Relaxed point defects in In3GaN4 (Cm)

Each is one defect in a periodic cell, named by the atoms that it adds and removes. Nearby atoms may have rearranged, and its site needn't be the most stable one. Unless it was free, the lattice is the bulk crystal's, which may come from another functional.

N in place of one In atom (Ga9In26N37, charge +3, atomic moments summing to 0.7 μB), loosely relaxed in r2SCAN:
72
Lattice="0 -10.3473 0 9.875 0 5.292 -9.1461 -5.1737 5.2959" pbc="T T T"
N 1.855 -6.909 1.131
N 1.852 -3.43 1.134
N 2.126 -10.344 1.305
Ga 1.934 -5.172 2.222
Ga 1.974 -8.567 2.266
Ga 1.97 -1.773 2.268
In -1.469 -11.989 2.527
In -1.465 -8.711 2.524
In 4.745 -0.006 2.546
In -1.474 -5.177 2.581
N -2.599 -6.952 3.049
N -2.598 -3.404 3.049
N -2.654 -10.349 3.124
N 3.681 -5.177 3.146
N 3.704 -8.594 3.191
N 3.7 -1.762 3.193
N -5.877 -10.343 3.513
N 0.451 -8.615 3.491
N -5.879 -6.894 3.511
N 0.469 -5.171 3.523
N -5.884 -3.445 3.509
N 0.446 -1.725 3.491
In 6.802 -8.647 4.745
In 6.797 -1.696 4.742
In -5.772 -12.065 4.81
In 0.553 -10.344 4.804
In -5.774 -8.621 4.812
In 0.544 -6.889 4.812
In -5.769 -5.169 4.781
In 6.901 -5.171 4.827
In 0.543 -3.453 4.811
In -2.79 -6.921 5.239
In -2.787 -3.433 5.24
In 3.514 -12.102 5.347
In -2.794 -10.349 5.286
In 3.516 -8.603 5.345
In 3.523 -5.178 5.306
N 8.975 -9.155 5.547
N 8.964 -1.185 5.545
N -3.899 -12.079 5.812
N 2.421 -10.352 5.817
N -3.901 -8.621 5.813
N -3.88 -5.176 5.773
N 8.812 -5.175 5.787
N 2.378 -6.871 5.902
N 2.376 -3.487 5.902
N 5.437 -12.067 6.428
N -0.933 -10.343 6.43
N 5.437 -8.624 6.426
N -0.934 -6.88 6.45
N 5.404 -5.17 6.423
N -0.932 -13.807 6.451
Ga -0.862 -12.06 7.502
Ga 5.479 -10.344 7.515
Ga -0.862 -8.624 7.503
Ga 5.489 -6.888 7.486
Ga -1.045 -5.171 7.454
Ga 5.488 -3.454 7.487
In -4.293 -12.063 7.891
In 2.027 -10.349 7.891
In -4.295 -8.641 7.891
In 1.986 -13.803 7.982
In 1.99 -6.895 7.981
N 0.865 -12.073 8.436
N 0.866 -8.623 8.437
N -2.313 -12.073 8.834
N -2.313 -8.618 8.833
N -2.435 -5.172 8.782
N 0.665 -5.173 8.954
N 0.17 -5.174 10.251
In 0.779 -12.114 10.545
In 0.775 -8.582 10.547

N in place of one In atom (Ga9In26N37, charge +1, atomic moments summing to 0.7 μB), loosely relaxed in r2SCAN:
72
Lattice="0 -10.3473 0 9.875 0 5.292 -9.1461 -5.1737 5.2959" pbc="T T T"
N 1.86 -6.915 1.139
N 1.857 -3.427 1.14
N 2.221 -10.345 1.332
Ga 1.986 -8.635 2.237
Ga 1.941 -5.17 2.213
Ga 1.983 -1.707 2.235
In -1.439 -11.974 2.48
In -1.438 -8.722 2.473
In 4.598 -0.007 2.467
In 4.857 -6.891 2.603
In -1.466 -5.175 2.578
In 4.859 -3.462 2.607
N -2.578 -6.964 3.036
N -2.577 -3.387 3.037
N -2.639 -10.347 3.122
N 3.684 -5.177 3.15
N 3.701 -8.552 3.235
N 3.696 -1.807 3.236
N -5.865 -10.342 3.527
N 0.459 -8.618 3.493
N -5.873 -6.891 3.51
N 0.478 -5.171 3.528
N -5.876 -3.448 3.508
N 0.457 -1.726 3.493
In 6.785 -8.682 4.717
In 6.8 -1.663 4.726
In -5.778 -12.076 4.819
In 0.559 -10.345 4.799
In -5.776 -8.609 4.821
In 0.552 -6.898 4.812
In -5.814 -5.169 4.82
In 6.917 -5.171 4.828
In 0.554 -3.444 4.812
In -2.773 -6.916 5.237
In -2.77 -3.434 5.237
In -9.114 -12.169 5.276
In -2.786 -10.348 5.28
In 3.525 -5.177 5.31
In 3.519 -12.107 5.362
In 3.516 -8.596 5.363
N 8.87 -9.138 5.508
N 8.893 -1.216 5.524
N -3.854 -5.173 5.718
N -3.894 -12.077 5.812
N 2.419 -10.353 5.835
N -3.894 -8.621 5.815
N 8.833 -5.175 5.786
N 2.374 -6.861 5.923
N 2.375 -3.493 5.924
N 5.436 -12.064 6.433
N -0.927 -10.343 6.433
N 5.432 -8.624 6.433
N -0.925 -6.884 6.45
N 5.414 -5.169 6.426
N -0.922 -13.801 6.451
Ga -0.854 -12.064 7.508
Ga 5.486 -10.343 7.517
Ga -0.854 -8.62 7.506
Ga 5.495 -6.895 7.494
Ga -1.032 -5.169 7.5
Ga 5.494 -3.444 7.495
In 2.032 -10.35 7.913
In 1.972 -13.84 8.009
In 1.974 -6.858 8.008
N 0.874 -12.078 8.449
N 0.875 -8.62 8.444
N -2.53 -5.177 8.715
N -2.308 -12.069 8.835
N -2.305 -8.621 8.836
N 0.613 -5.176 8.897
N 0.191 -5.174 10.262
In 0.763 -8.532 10.564

N in place of one In atom (Ga9In26N37, charge -1, atomic moments summing to 0.7 μB), loosely relaxed in r2SCAN:
72
Lattice="0 -10.3473 0 9.875 0 5.292 -9.1461 -5.1737 5.2959" pbc="T T T"
N 1.678 -10.355 0.996
N 1.893 -6.913 1.151
N 1.898 -3.434 1.153
Ga 1.837 -8.715 2.082
Ga 1.852 -1.64 2.097
Ga 1.967 -5.175 2.22
N 4.296 -0.01 2.323
In -1.533 -12.106 2.649
In -1.541 -8.604 2.647
In 4.827 -7.025 2.636
In -1.519 -5.181 2.632
In 4.828 -3.347 2.617
N 3.735 -9.175 2.783
N 3.755 -1.231 2.812
N 3.726 -5.181 3.121
N -2.65 -10.358 3.192
N -2.692 -6.865 3.289
N -2.691 -3.497 3.291
N -5.866 -10.348 3.525
N 0.481 -8.626 3.497
N -5.862 -6.899 3.527
N 0.478 -5.171 3.508
N -5.859 -3.449 3.53
N 0.486 -1.714 3.503
In -5.773 -12.07 4.818
In 0.573 -10.341 4.801
In -5.773 -8.627 4.814
In 6.891 -8.635 4.786
In 0.561 -6.903 4.792
In -5.903 -5.176 4.811
In 6.894 -5.171 4.801
In 0.562 -3.443 4.793
In 6.89 -1.707 4.785
In 3.648 -8.69 5.142
In 3.636 -1.653 5.149
In -9.138 -12.072 5.298
In -2.796 -10.36 5.35
In -9.133 -8.635 5.301
In 3.574 -5.18 5.277
In -2.878 -13.88 5.483
In -2.874 -6.834 5.479
N 2.494 -6.968 5.713
N 2.499 -3.387 5.71
N 2.473 -10.341 5.769
N -3.918 -8.628 5.847
N 8.762 -5.179 5.839
N -3.922 -12.088 5.863
N 8.748 -8.58 5.864
N 8.744 -1.785 5.865
N -4.259 -5.192 6.323
N -0.913 -13.8 6.425
N 5.424 -12.075 6.447
N -0.901 -10.345 6.432
N -0.914 -6.889 6.427
N 5.427 -8.626 6.453
N 5.426 -5.175 6.45
Ga -0.839 -12.072 7.507
Ga 5.5 -10.353 7.52
Ga -0.842 -8.62 7.509
Ga 5.496 -6.9 7.531
Ga -0.802 -5.171 7.53
Ga 5.496 -3.454 7.531
In 2.083 -6.938 7.821
In 2.087 -3.418 7.82
In 2.062 -10.35 7.854
N 0.908 -12.073 8.427
N 0.904 -8.629 8.431
N 0.992 -5.178 8.35
N -2.324 -12.064 8.799
N -2.333 -8.623 8.799
N -2.127 -5.171 8.887
In 0.545 -5.182 10.469

Ga in place of one N atom (Ga10In27N35, charge +2), loosely relaxed in r2SCAN:
72
Lattice="0 -10.3473 0 9.875 0 5.292 -9.1461 -5.1737 5.2959" pbc="T T T"
N 1.87 -6.875 1.153
N 1.873 -3.43 1.152
N 2.15 -10.336 1.301
Ga 1.964 -5.161 2.229
Ga 2.016 -8.535 2.299
Ga 2.009 -1.762 2.272
In -1.423 -1.629 2.444
In 4.677 -10.361 2.643
In -1.477 -8.594 2.585
In -1.436 -5.15 2.59
N -2.566 -3.375 2.971
N -2.621 -10.334 3.118
N -2.638 -6.855 3.05
N 3.742 -8.567 3.214
N 3.691 -5.177 3.159
N 3.724 -1.801 3.251
N -5.897 -10.333 3.481
N 0.484 -8.595 3.519
N 0.498 -5.156 3.544
N 0.476 -1.722 3.485
N -5.792 -6.868 3.555
N -5.705 -3.446 3.58
In -5.819 -12.02 4.817
In 0.557 -10.334 4.781
In -5.823 -8.652 4.807
In 6.938 -8.639 4.804
In 0.559 -6.88 4.831
In 6.912 -5.203 4.806
In 0.554 -3.433 4.833
In -5.614 -5.154 4.869
In 6.724 -1.816 4.86
In -2.874 -13.596 5.062
In -2.869 -7.038 5.133
In -2.778 -10.343 5.273
In -9.111 -8.593 5.285
In 3.554 -8.625 5.347
In 3.52 -5.153 5.295
In -8.758 -15.218 5.399
In 3.464 -12.124 5.402
N 8.863 -1.516 5.532
N -3.96 -12 5.819
N 2.417 -10.347 5.794
N -3.961 -8.667 5.805
N 8.799 -8.582 5.818
N 2.431 -6.89 5.843
N 8.783 -5.11 5.801
N -3.594 -5.139 5.942
N 2.357 -3.505 5.994
N -1.051 -13.712 6.304
N -1.036 -6.933 6.34
N -0.922 -10.354 6.419
N 5.438 -8.622 6.42
N 5.402 -5.157 6.392
N 5.37 -12.054 6.464
Ga -1.687 -5.099 6.887
Ga 5.506 -6.873 7.448
Ga -0.857 -12.086 7.494
Ga 5.494 -10.316 7.524
Ga -0.865 -8.664 7.477
Ga 5.52 -3.455 7.466
In -4.267 -12.048 7.903
In 2.006 -10.397 7.861
In -4.29 -8.661 7.885
In 2.141 -6.931 7.904
In 2.071 -13.902 8.119
N 0.876 -12.122 8.425
N 0.895 -8.634 8.41
N -2.31 -12.093 8.811
N -2.321 -8.642 8.804
Ga -0.268 -6.106 8.758
N -2.251 -5.234 8.785
In 0.734 -12.008 10.583

Ga in place of one N atom (Ga10In27N35, charge +4), loosely relaxed in r2SCAN:
72
Lattice="0 -10.3473 0 9.875 0 5.292 -9.1461 -5.1737 5.2959" pbc="T T T"
N 1.901 -6.882 1.104
N 1.898 -3.46 1.103
In 0.282 -10.344 1.406
N 2.349 -10.346 1.353
Ga 1.975 -5.17 2.17
Ga 2.155 -8.447 2.277
Ga 2.153 -1.897 2.275
In -1.668 -8.566 2.506
In -1.446 -5.176 2.536
In -1.665 -1.781 2.499
In 4.621 -10.353 2.578
N -2.693 -6.839 3.04
N -2.689 -3.509 3.032
N -2.659 -10.351 3.097
N 3.692 -5.178 3.111
N 0.444 -8.695 3.317
N 3.818 -8.53 3.265
N 3.813 -1.828 3.268
N 0.443 -1.647 3.316
N -5.919 -10.342 3.445
N -5.868 -6.858 3.512
N 0.49 -5.172 3.474
N -5.872 -3.479 3.505
In -5.807 -12.043 4.746
In -5.807 -8.644 4.748
In 0.546 -6.915 4.736
In 0.543 -3.427 4.734
In 0.547 -10.344 4.773
In 6.796 -8.547 4.777
In -5.655 -5.167 4.809
In 6.933 -5.171 4.792
In 6.797 -1.793 4.777
In -2.854 -13.677 5.151
In -2.853 -7.019 5.155
In 3.49 -5.178 5.235
In -2.777 -10.349 5.266
In 3.509 -12.108 5.393
In 3.512 -8.601 5.391
N 8.882 -8.85 5.641
N 8.889 -1.496 5.629
N -3.952 -12.031 5.768
N 2.405 -10.354 5.777
N -3.951 -8.666 5.77
N 2.362 -6.878 5.843
N 8.829 -5.174 5.756
N 2.354 -3.484 5.85
N -3.613 -5.175 5.953
N -0.984 -13.746 6.299
N -0.983 -6.941 6.301
N 5.372 -5.17 6.341
N 5.426 -12.079 6.433
N -0.911 -10.344 6.402
N 5.428 -8.609 6.436
Ga -1.515 -5.169 6.968
Ga 5.432 -6.837 7.441
Ga 5.431 -3.501 7.44
Ga -0.835 -12.079 7.468
Ga 5.455 -10.344 7.495
Ga -0.835 -8.608 7.467
In -4.239 -12.012 7.857
In 1.973 -10.352 7.853
In -4.238 -8.691 7.859
In 2.003 -6.804 7.926
In 1.99 -3.564 7.933
N 0.892 -12.139 8.408
N 0.893 -8.563 8.408
N -2.288 -12.056 8.778
N -2.286 -8.633 8.779
N -2.036 -5.171 8.842
Ga -0.107 -5.169 9.512
In 0.761 -12.122 10.559
In 0.761 -8.575 10.557

Ga in place of one N atom (Ga10In27N35, charge -2), loosely relaxed in r2SCAN:
72
Lattice="0 -10.3473 0 9.875 0 5.292 -9.1461 -5.1737 5.2959" pbc="T T T"
In -0.005 -6.923 0.016
In 0.004 -3.416 0.021
Ga 1.893 -10.357 1.117
N 1.86 -6.787 1.144
N 1.862 -3.549 1.156
Ga 1.937 -5.167 2.247
Ga 1.948 -8.387 2.318
Ga 1.96 -1.936 2.346
In -1.478 -8.632 2.544
In -1.465 -1.72 2.544
In -1.491 -5.177 2.604
N -2.621 -10.351 3.139
N -2.633 -6.914 3.11
N -2.627 -3.436 3.112
N 3.721 -8.555 3.22
N 3.68 -5.187 3.165
N 3.75 -1.827 3.248
N -5.821 -6.949 3.413
N -5.814 -3.369 3.394
N -5.858 -10.335 3.524
N 0.427 -8.544 3.59
N 0.458 -5.178 3.56
N 0.421 -1.818 3.618
In -5.597 -5.15 4.609
In 6.777 -8.621 4.72
In 6.79 -1.716 4.723
In -5.805 -12.085 4.81
In 0.566 -10.349 4.766
In -5.808 -8.59 4.82
In 6.937 -5.172 4.809
In 0.534 -6.866 4.896
In 0.536 -3.494 4.903
In -2.774 -13.751 5.261
In -2.783 -10.349 5.284
In 3.526 -8.62 5.346
In -2.776 -6.951 5.259
In 3.555 -5.18 5.312
In 3.536 -12.088 5.36
N 8.608 -8.561 5.741
N 8.627 -1.771 5.74
N -3.925 -12.057 5.801
N 2.412 -10.353 5.821
N -3.924 -8.643 5.804
N 2.424 -6.888 5.85
N -3.762 -5.178 5.755
N 8.794 -5.168 5.822
N 2.428 -3.473 5.852
N 5.42 -12.033 6.418
N -0.911 -10.344 6.422
N 5.405 -8.652 6.418
N 5.441 -5.169 6.407
N -0.97 -13.768 6.458
N -0.971 -6.927 6.456
Ga 5.529 -6.932 7.448
Ga 5.541 -3.405 7.444
Ga -0.834 -12.059 7.509
Ga 5.505 -10.343 7.515
Ga -0.836 -8.633 7.514
Ga -0.973 -5.174 7.457
In -4.483 -5.193 7.771
In -4.289 -12.05 7.88
In 2.045 -10.348 7.907
In -4.279 -8.672 7.887
In 2.03 -6.867 7.936
In 2.03 -3.489 7.936
N 0.772 -5.178 8.306
N 0.901 -12.076 8.448
N 0.9 -8.624 8.45
N -2.467 -5.171 8.732
N -2.33 -12.03 8.776
N -2.323 -8.656 8.787
In 0.522 -15.505 10.45

Ga in place of one N atom (Ga10In27N35, charge +3, atomic moments summing to 0.7 μB), loosely relaxed in r2SCAN:
72
Lattice="0 -10.3473 0 9.875 0 5.292 -9.1461 -5.1737 5.2959" pbc="T T T"
N 1.875 -6.882 1.152
N 1.881 -3.438 1.152
N 2.132 -10.334 1.267
Ga 1.963 -5.173 2.23
Ga 2.018 -8.534 2.296
Ga 2.009 -1.766 2.259
In -1.455 -1.644 2.446
In 4.698 -10.369 2.643
In -1.471 -8.597 2.589
In -1.441 -5.156 2.588
N -2.59 -3.39 2.969
N -2.625 -10.334 3.113
N -2.624 -6.864 3.074
N 3.751 -8.583 3.207
N 3.692 -5.189 3.151
N 3.721 -1.793 3.24
N -5.908 -10.318 3.484
N 0.487 -8.587 3.524
N 0.492 -5.165 3.54
N 0.464 -1.71 3.457
N -5.763 -6.867 3.573
N -5.765 -3.456 3.57
In -5.829 -12.017 4.806
In 0.553 -10.332 4.774
In -5.802 -8.648 4.82
In 6.945 -8.648 4.8
In 0.57 -6.876 4.846
In 6.906 -5.218 4.809
In 0.554 -3.426 4.796
In -5.597 -5.15 4.87
In 6.689 -1.84 4.873
In -2.863 -13.578 5.06
In -2.841 -7.02 5.161
In -9.13 -12.022 5.299
In -2.778 -10.338 5.271
In -9.106 -8.617 5.305
In 3.561 -8.624 5.344
In 3.531 -5.161 5.282
In 3.457 -12.102 5.391
In -8.818 -15.295 5.469
N 8.833 -1.558 5.508
N -3.968 -11.995 5.806
N 2.404 -10.333 5.8
N -3.935 -8.65 5.815
N 8.812 -8.602 5.809
N 8.78 -5.131 5.797
N 2.441 -6.889 5.85
N -3.586 -5.124 5.942
N 2.363 -3.5 5.936
N -1.034 -13.685 6.291
N -0.92 -10.346 6.421
N 5.449 -8.62 6.417
N -0.99 -6.884 6.427
N 5.401 -5.167 6.399
N 5.349 -12.056 6.479
Ga -1.685 -5.048 6.885
Ga -0.855 -12.073 7.494
Ga 5.486 -10.309 7.526
Ga -0.884 -8.675 7.488
Ga 5.522 -6.879 7.456
Ga 5.494 -3.467 7.467
In -4.266 -12.057 7.893
In 1.994 -10.354 7.864
In -4.299 -8.669 7.888
In 2.193 -6.899 7.913
In 2.062 -3.519 8.036
N 0.884 -12.11 8.428
N 0.873 -8.559 8.428
N -2.309 -12.108 8.805
N -2.334 -8.653 8.814
Ga -0.285 -6.154 8.759
N -2.191 -5.258 8.789

Ga in place of one N atom (Ga10In27N35, charge -1, atomic moments summing to 0.7 μB), loosely relaxed in r2SCAN:
72
Lattice="0 -10.3473 0 9.875 0 5.292 -9.1461 -5.1737 5.2959" pbc="T T T"
In 0.003 -6.903 0.016
In 0.011 -3.42 0.021
N 1.863 -6.788 1.148
Ga 1.879 -10.362 1.166
N 1.866 -3.558 1.156
Ga 1.95 -8.371 2.337
Ga 1.945 -5.171 2.254
Ga 1.994 -1.97 2.36
In 4.705 -0.021 2.536
In -1.483 -8.629 2.56
In -1.486 -5.178 2.607
In -1.467 -1.72 2.563
N -2.621 -10.351 3.141
N -2.64 -6.908 3.119
N -2.631 -3.442 3.119
N 3.727 -8.561 3.214
N 3.689 -5.187 3.168
N 3.77 -1.827 3.251
N -5.836 -6.975 3.411
N -5.832 -3.363 3.403
N -5.864 -10.34 3.514
N 0.426 -8.553 3.59
N 0.461 -5.177 3.558
N 0.438 -1.803 3.6
In -5.661 -5.168 4.538
In 6.808 -8.615 4.739
In 6.832 -1.714 4.745
In -5.807 -12.069 4.816
In 0.571 -10.35 4.779
In -5.807 -8.614 4.826
In 6.928 -5.172 4.817
In 0.519 -6.867 4.89
In 0.525 -3.487 4.89
In -2.817 -13.767 5.266
In -2.781 -10.35 5.285
In 3.536 -8.623 5.343
In -2.818 -6.935 5.265
In 3.546 -5.182 5.31
In 3.55 -12.087 5.363
N -3.929 -12.055 5.805
N 2.423 -10.355 5.82
N -3.926 -8.647 5.811
N 8.66 -8.578 5.757
N 2.419 -6.898 5.827
N -3.891 -5.177 5.762
N 8.786 -5.161 5.825
N 2.424 -3.464 5.828
N 8.698 -1.724 5.759
N -0.998 -13.771 6.438
N 5.44 -12.043 6.424
N -0.915 -10.342 6.422
N 5.419 -8.649 6.418
N -0.999 -6.917 6.443
N 5.428 -5.171 6.417
Ga 5.528 -6.933 7.448
Ga -0.968 -5.169 7.44
Ga 5.538 -3.411 7.449
Ga -0.849 -12.058 7.505
Ga 5.508 -10.345 7.518
Ga -0.846 -8.63 7.509
In -4.284 -12.05 7.887
In 2.037 -10.346 7.9
In -4.263 -8.678 7.897
In 2.024 -6.89 7.903
In 2.025 -3.461 7.9
N 0.792 -5.176 8.251
N 0.887 -12.074 8.444
N 0.889 -8.623 8.447
N -2.431 -5.168 8.749
N -2.328 -12.035 8.79
N -2.31 -8.646 8.805
In 0.545 -5.135 10.363

In in place of one N atom (Ga9In28N35, charge +2), loosely relaxed in r2SCAN:
72
Lattice="0 -10.3473 0 9.875 0 5.292 -9.1461 -5.1737 5.2959" pbc="T T T"
In -0.015 -6.883 0.009
N 1.858 -6.879 1.133
N 1.855 -3.458 1.134
N 2.022 -10.357 1.228
Ga 1.933 -8.57 2.215
Ga 1.975 -5.168 2.216
Ga 1.935 -1.781 2.225
In -1.474 -12.002 2.486
In -1.503 -8.672 2.512
In 4.867 -6.893 2.623
In -1.431 -5.17 2.567
In 4.875 -3.465 2.624
In 4.489 -10.369 2.685
N -2.589 -6.897 3.035
N -2.561 -3.425 3.028
N -2.662 -10.352 3.142
N 3.623 -8.533 3.181
N 3.698 -5.176 3.16
N 3.616 -1.851 3.225
N -5.904 -10.345 3.495
N 6.518 -10.338 3.549
N 0.436 -8.653 3.474
N 0.507 -5.169 3.527
N 0.441 -1.702 3.487
N -5.68 -6.901 3.603
N -5.62 -3.431 3.622
In 0.54 -6.957 4.714
In 0.545 -3.393 4.736
In 0.577 -10.345 4.795
In 6.893 -8.628 4.79
In 6.911 -5.163 4.793
In 6.912 -1.692 4.786
In -5.758 -11.993 4.875
In -5.773 -8.692 4.868
In -5.686 -5.167 4.891
In -2.882 -13.679 5.1
In -2.875 -7.034 5.107
In -8.936 -5.092 5.192
In -2.736 -10.35 5.298
In 3.549 -8.619 5.315
In 3.541 -5.174 5.295
In 9.868 -3.42 5.292
In 3.525 -1.787 5.37
N 8.794 -8.66 5.738
N 8.85 -1.597 5.696
N -3.892 -12.03 5.848
N 2.446 -10.363 5.798
N -3.911 -8.677 5.843
N 8.779 -5.148 5.785
N 2.376 -6.886 5.869
N -3.688 -5.184 5.958
N 2.335 -3.521 5.985
N -1.014 -13.838 6.397
N 5.425 -12.076 6.423
N -0.887 -10.347 6.439
N 5.411 -8.618 6.43
N -1.023 -6.881 6.374
N 5.411 -5.165 6.403
Ga -1.99 -5.179 7.079
In 0.596 -5.192 7.118
Ga 5.557 -6.887 7.44
Ga 5.572 -3.448 7.445
Ga -0.86 -12.086 7.513
Ga 5.477 -10.349 7.51
Ga -0.856 -8.611 7.501
In 2 -10.369 7.863
In 2.322 -7.135 7.986
In 2.279 -13.66 8.165
N 0.879 -12.086 8.44
N 0.896 -8.612 8.428
N -2.318 -12.069 8.813
N -2.304 -8.602 8.81

In in place of one N atom (Ga9In28N35, charge +4), loosely relaxed in r2SCAN:
72
Lattice="0 -10.3473 0 9.875 0 5.292 -9.1461 -5.1737 5.2959" pbc="T T T"
N 1.895 -6.884 1.111
N 1.893 -3.458 1.11
N 2.309 -10.345 1.341
In 0.237 -10.342 1.416
Ga 1.979 -5.17 2.173
Ga 2.146 -8.465 2.272
Ga 2.145 -1.878 2.27
In -1.673 -8.55 2.535
In -1.436 -5.176 2.547
In -1.671 -1.796 2.527
In 4.671 -10.351 2.611
N -2.695 -6.823 3.048
N -2.69 -3.523 3.04
N -2.653 -10.35 3.111
N 3.701 -5.178 3.098
N 0.44 -8.694 3.33
N 3.811 -8.537 3.25
N 3.806 -1.819 3.253
N 0.44 -1.65 3.328
N -5.923 -10.342 3.451
N -5.839 -6.866 3.526
N 0.499 -5.173 3.482
N -5.841 -3.473 3.522
In 0.536 -6.917 4.741
In 0.533 -3.425 4.738
In -5.811 -12.032 4.764
In 0.545 -10.345 4.779
In -5.811 -8.655 4.765
In 6.805 -8.562 4.792
In -5.659 -5.169 4.827
In 6.926 -5.171 4.794
In 6.805 -1.779 4.792
In -2.873 -13.669 5.145
In -2.872 -7.027 5.149
In 3.497 -5.179 5.213
In -9.117 -12.108 5.283
In -2.773 -10.348 5.277
In -9.116 -8.59 5.281
In 3.529 -12.091 5.372
In 3.532 -8.616 5.371
N 8.857 -8.799 5.694
N 8.863 -1.549 5.685
N -3.955 -12.024 5.777
N 2.405 -10.353 5.778
N -3.956 -8.672 5.779
N 2.378 -6.89 5.808
N 8.817 -5.174 5.764
N 2.372 -3.471 5.81
N -3.63 -5.175 5.94
N -1 -13.744 6.301
N -0.999 -6.942 6.302
N 5.363 -5.17 6.341
N 5.425 -12.077 6.445
N -0.908 -10.345 6.413
N 5.427 -8.612 6.447
Ga -1.603 -5.168 6.922
Ga 5.443 -6.839 7.437
Ga 5.444 -3.5 7.437
Ga -0.843 -12.081 7.474
Ga 5.459 -10.344 7.508
Ga -0.843 -8.605 7.473
In -4.235 -12.02 7.867
In 1.974 -10.351 7.853
In -4.235 -8.681 7.869
In 2.088 -6.888 7.881
In 2.082 -3.47 7.883
N 0.888 -12.133 8.417
N 0.89 -8.566 8.416
N -2.287 -12.062 8.791
N -2.286 -8.627 8.792
N -2.201 -5.172 8.798
In 0.036 -5.173 9.322

In in place of one N atom (Ga9In28N35, charge -2), relaxed in r2SCAN:
72
Lattice="0 -10.3473 0 9.875 0 5.292 -9.1461 -5.1737 5.2959" pbc="T T T"
In -0.004 -6.927 0.02
In 0.005 -3.411 0.026
In 1.858 -10.357 1.045
N 1.859 -6.764 1.153
N 1.861 -3.569 1.166
Ga 1.936 -5.164 2.263
Ga 1.952 -8.305 2.371
Ga 1.969 -2.007 2.406
In -1.469 -8.634 2.54
In -1.45 -1.717 2.543
In -1.485 -5.178 2.606
N -2.615 -10.352 3.138
N -2.628 -6.917 3.107
N -2.619 -3.433 3.108
N 3.726 -8.551 3.229
N 3.678 -5.192 3.176
N 3.768 -1.842 3.272
N -5.805 -6.958 3.398
N -5.793 -3.345 3.368
N -5.857 -10.331 3.531
N 0.427 -8.535 3.607
N 0.457 -5.181 3.575
N 0.418 -1.835 3.649
In -5.494 -5.139 4.527
In 6.736 -8.602 4.71
In 6.756 -1.732 4.713
In -5.808 -12.086 4.813
In 0.563 -10.352 4.776
In -5.811 -8.584 4.827
In 6.945 -5.174 4.813
In 0.53 -6.86 4.921
In 0.534 -3.508 4.931
In -2.76 -13.733 5.255
In -2.779 -10.349 5.282
In -2.764 -6.968 5.254
In 3.561 -5.182 5.322
In 3.528 -12.091 5.38
In 3.519 -8.621 5.357
N 8.561 -8.53 5.736
N 8.591 -1.792 5.735
N -3.927 -12.054 5.8
N 2.408 -10.354 5.828
N -3.926 -8.646 5.805
N -3.716 -5.177 5.752
N 8.8 -5.168 5.824
N 2.424 -6.888 5.859
N 2.429 -3.48 5.865
N 5.417 -12.02 6.416
N -0.911 -10.344 6.426
N 5.397 -8.658 6.42
N 5.451 -5.167 6.41
N -0.978 -13.76 6.467
N -0.978 -6.937 6.465
Ga 5.542 -6.944 7.436
Ga -0.993 -5.174 7.436
Ga 5.559 -3.387 7.427
Ga -0.833 -12.056 7.515
Ga 5.506 -10.342 7.52
Ga -0.832 -8.639 7.52
In -4.48 -5.202 7.762
In -4.286 -12.044 7.878
In 2.047 -10.348 7.915
In -4.275 -8.688 7.888
In 2.035 -6.862 7.949
In 2.039 -3.495 7.953
N 0.758 -5.178 8.264
N 0.904 -12.079 8.452
N 0.904 -8.622 8.456
N -2.464 -5.169 8.738
N -2.334 -12.02 8.77
N -2.323 -8.666 8.783
In 0.376 -15.496 10.373

In in place of one N atom (Ga9In28N35, charge -4), loosely relaxed in r2SCAN:
72
Lattice="0 -10.3473 0 9.875 0 5.292 -9.1461 -5.1737 5.2959" pbc="T T T"
In 0.051 -6.872 0.057
In 0.053 -3.483 0.057
N 1.928 -6.905 1.147
N 1.931 -3.425 1.144
N 1.691 -10.336 1.151
Ga 1.962 -8.658 2.209
Ga 2.001 -5.165 2.197
Ga 1.965 -1.677 2.212
In -1.463 -8.662 2.551
In -1.586 -5.177 2.636
In -1.466 -1.702 2.556
In 4.843 -10.345 2.92
N -2.642 -6.989 3.019
N -2.644 -3.369 3.029
N -2.638 -10.354 3.098
N 3.725 -5.17 3.128
N 3.618 -8.574 3.267
N 3.614 -1.776 3.278
N 0.461 -5.162 3.437
N 0.468 -8.633 3.512
N 0.467 -1.692 3.512
N -5.818 -10.336 3.554
In -6.245 -5.163 4.478
In 0.579 -6.873 4.729
In 0.57 -3.452 4.735
In -5.735 -12.135 4.788
In 0.557 -10.339 4.832
In 6.892 -8.56 4.837
In -5.729 -8.533 4.785
In 6.897 -5.164 4.823
In 6.89 -1.768 4.832
In -2.571 -13.642 5.264
In -2.763 -10.378 5.256
In 9.759 -10.354 5.282
In -2.531 -7.138 5.251
In 3.576 -5.175 5.276
In 3.505 -12.097 5.385
In 3.51 -8.607 5.38
In -4.087 -5.24 5.729
N -3.882 -12.032 5.804
N -3.881 -8.725 5.801
N 8.774 -8.578 5.781
N 2.409 -6.858 5.757
N 8.759 -5.178 5.846
N 2.4 -3.5 5.768
N 8.771 -1.781 5.783
N 2.401 -10.35 5.882
N 5.399 -12.05 6.422
N -0.926 -10.35 6.447
N 5.4 -8.636 6.423
N 5.412 -5.171 6.44
N -0.733 -13.728 6.523
N -0.709 -6.97 6.527
Ga 5.49 -10.347 7.504
Ga 5.453 -6.919 7.502
Ga -0.874 -5.174 7.517
Ga 5.458 -3.425 7.501
Ga -0.842 -12.019 7.556
Ga -0.839 -8.688 7.56
In 1.847 -13.738 7.784
In 1.837 -6.968 7.771
In -4.325 -12.116 7.862
In -4.323 -8.567 7.854
In 2.095 -10.355 7.973
N 0.862 -12.01 8.505
N 0.865 -8.703 8.507
N 0.897 -5.179 8.457
N 3.84 -13.661 8.604
N 3.828 -7.01 8.594
N -2.359 -12.046 8.808
N -2.358 -8.631 8.804
N -2.224 -5.16 8.955
